Relaxed point defects in Sr2V2O7 (P-1)

Each is one defect in a periodic cell, named by the atoms that it adds and removes. Nearby atoms may have rearranged, and its site needn't be the most stable one. Unless it was free, the lattice is the bulk crystal's, which may come from another functional.

One interstitial S atom (O56SSr16V16), relaxed in r2SCAN with the lattice free:
89
Lattice="-6.9639 -7.1863 -0.0338 -7.1606 7.1578 0.0277 8.0839 -12.2448 -12.8665" pbc="T T T"
O 0.519 -14.364 -12.545
O -1.323 -9.577 -12.459
O 0.354 -7.232 -12.533
O -1.138 -16.67 -12.304
O 3.183 -12.311 -12.235
O -3.972 -12.339 -12.13
V 2.103 -11.085 -11.757
V -4.929 -10.976 -11.726
V -0.737 -8.304 -11.555
V -0.576 -15.327 -11.484
Sr -1.697 -11.67 -11.105
Sr 5.396 -11.652 -11.116
Sr 2.673 -14.472 -10.96
Sr 2.627 -7.494 -11.046
O -1.857 -14.392 -10.887
O 0.851 -11.766 -10.88
O -6.265 -11.373 -10.82
O 2.981 -10.077 -10.754
O -3.979 -9.968 -10.794
O -1.986 -7.411 -10.838
O 0.24 -8.886 -10.317
O 0.367 -15.7 -10.143
S 0.459 -6.422 -9.199
O -3.121 -5.464 -9.169
O -3.002 -12.69 -9.116
O -1.387 -10.575 -8.654
O -1.526 -3.322 -8.628
Sr 1.24 -10.59 -8.493
O 2.799 -8.219 -8.48
O -4.344 -8.079 -8.484
Sr -5.811 -10.3 -8.429
O -6.101 -5.956 -8.281
Sr -1.832 -8.063 -8.204
Sr -8.758 -7.877 -8.214
V -2.446 -11.687 -7.902
O 1.154 -5.562 -7.932
V -2.542 -4.502 -7.924
V 1.687 -7.364 -7.566
V -5.373 -7.189 -7.458
O -3.688 -10.879 -7.122
O -3.826 -3.804 -7.105
O 0.556 -8.442 -6.984
O -6.573 -8.289 -6.991
O -8.695 -5.631 -6.775
O -1.602 -5.604 -6.845
O 2.65 -6.7 -6.129
O -4.409 -6.653 -6.018
O -2.22 -8.525 -5.781
O -6.581 -3.898 -5.831
O 0.476 -3.778 -5.819
O -2.321 -1.367 -5.794
V -0.67 -4.968 -5.415
V -7.766 -5.009 -5.336
V -3.482 -7.798 -4.953
V -3.6 -0.627 -5.002
Sr 2.668 -4.412 -4.706
Sr -4.36 -4.338 -4.69
O 0.093 -6.182 -4.577
O -7.041 -6.226 -4.478
O -1.793 -4.182 -4.414
O -8.856 -4.148 -4.364
Sr -7.284 -1.753 -4.396
Sr -0.238 -1.729 -4.404
O -4.644 -1.76 -4.257
O -4.532 -8.934 -4.248
O -3.042 0.366 -3.776
O -2.879 -6.867 -3.704
O -6.318 -3.611 -2.75
O -6.432 3.495 -2.733
O -1.964 -2.228 -2.187
O -6.763 -7.811 -2.073
O -4.083 -4.998 -2.135
O -8.997 -2.282 -2.135
O -6.889 -0.581 -2.057
O -4.195 2.126 -2.073
Sr -8.606 -4.941 -1.977
Sr -8.7 2.146 -2.026
Sr -11.447 -0.615 -1.755
Sr -4.352 -0.615 -1.821
V -5.333 -4.067 -1.466
V -5.461 3.054 -1.44
V -8.14 -1.243 -1.158
V -1.092 -1.237 -1.171
O -9.223 -0.014 -0.686
O -2.136 0.035 -0.707
O -4.766 -2.746 -0.617
O -4.875 4.388 -0.614
O -6.394 -5.078 -0.416
O -6.528 2.066 -0.365
